Relaxed crystal structures

Mg2Pd6Pt (P42/mnm), relaxed in r2SCAN:
{"group": "P4_2/mnm", "cell": {"a": 8.262, "c": 4.004}, "sites": [["Mg", "4f", 0.3349, 0.3349, 0], ["Pd", "4g", 0.3342, 0.6658, 0], ["Pd", "8i", 0.0025, 0.3333, 0], ["Pt", "2a", 0, 0, 0]]}

PdPt7 (Fm-3m), no spin, relaxed in r2SCAN:
{"group": "Fm-3m", "cell": {"a": 7.867}, "sites": [["Pd", "4a", 0, 0, 0], ["Pt", "4b", 0.5, 0.5, 0.5], ["Pt", "24d", 0, 0.25, 0.25]]}

PdPt9 (P4/m), relaxed in r2SCAN:
{"group": "P4/m", "cell": {"a": 6.22, "c": 3.942}, "sites": [["Pd", "1a", 0, 0, 0], ["Pt", "1d", 0.5, 0.5, 0.5], ["Pt", "4j", 0.199, 0.3983, 0], ["Pt", "4k", 0.6997, 0.8993, 0.5]]}

PdPt9 (P-6m2), relaxed in r2SCAN:
{"group": "P-6m2", "cell": {"a": 2.772, "c": 22.957}, "sites": [["Pd", "1a", 0, 0, 0], ["Pt", "2h", "1/3", "2/3", 0.0996], ["Pt", "2i", "2/3", "1/3", 0.1997], ["Pt", "2g", 0, 0, 0.2994], ["Pt", "2h", "1/3", "2/3", 0.399], ["Pt", "1f", "2/3", "1/3", 0.5]]}

MgPd4Pt35 (I4/m), relaxed in r2SCAN:
{"group": "I4/m", "cell": {"a": 12.443, "c": 7.863}, "sites": [["Mg", "2a", 0, 0, 0], ["Pd", "8h", 0.3998, 0.199, 0], ["Pt", "2b", 0, 0, 0.5], ["Pt", "4c", 0, 0.5, 0], ["Pt", "8h", 0.3012, 0.898, 0], ["Pt", "8h", 0.1988, 0.0987, 0], ["Pt", "8h", 0.3017, 0.4008, 0], ["Pt", "8f", 0.25, 0.25, 0.25], ["Pt", "16i", 0.1489, 0.9497, 0.2477], ["Pt", "16i", 0.3488, 0.0484, 0.2493]]}

MgPd8Pt71 (P4/m), relaxed in r2SCAN:
{"group": "P4/m", "cell": {"a": 12.443, "c": 7.868}, "sites": [["Mg", "1a", 0, 0, 0], ["Pd", "4j", 0.4003, 0.2009, 0], ["Pd", "4k", 0.8986, 0.6987, 0.5], ["Pt", "1b", 0, 0, 0.5], ["Pt", "1c", 0.5, 0.5, 0], ["Pt", "1d", 0.5, 0.5, 0.5], ["Pt", "2e", 0, 0.5, 0], ["Pt", "2f", 0, 0.5, 0.5], ["Pt", "4j", 0.3003, 0.8993, 0], ["Pt", "4j", 0.1986, 0.0988, 0], ["Pt", "4j", 0.3003, 0.3999, 0], ["Pt", "4k", 0.8012, 0.3986, 0.5], ["Pt", "4k", 0.7004, 0.5997, 0.5], ["Pt", "4k", 0.801, 0.9012, 0.5], ["Pt", "8l", 0.2494, 0.2492, 0.2493], ["Pt", "8l", 0.1489, 0.95, 0.2483], ["Pt", "8l", 0.349, 0.0491, 0.2492], ["Pt", "8l", 0.6501, 0.4495, 0.2505], ["Pt", "8l", 0.85, 0.5491, 0.2495]]}
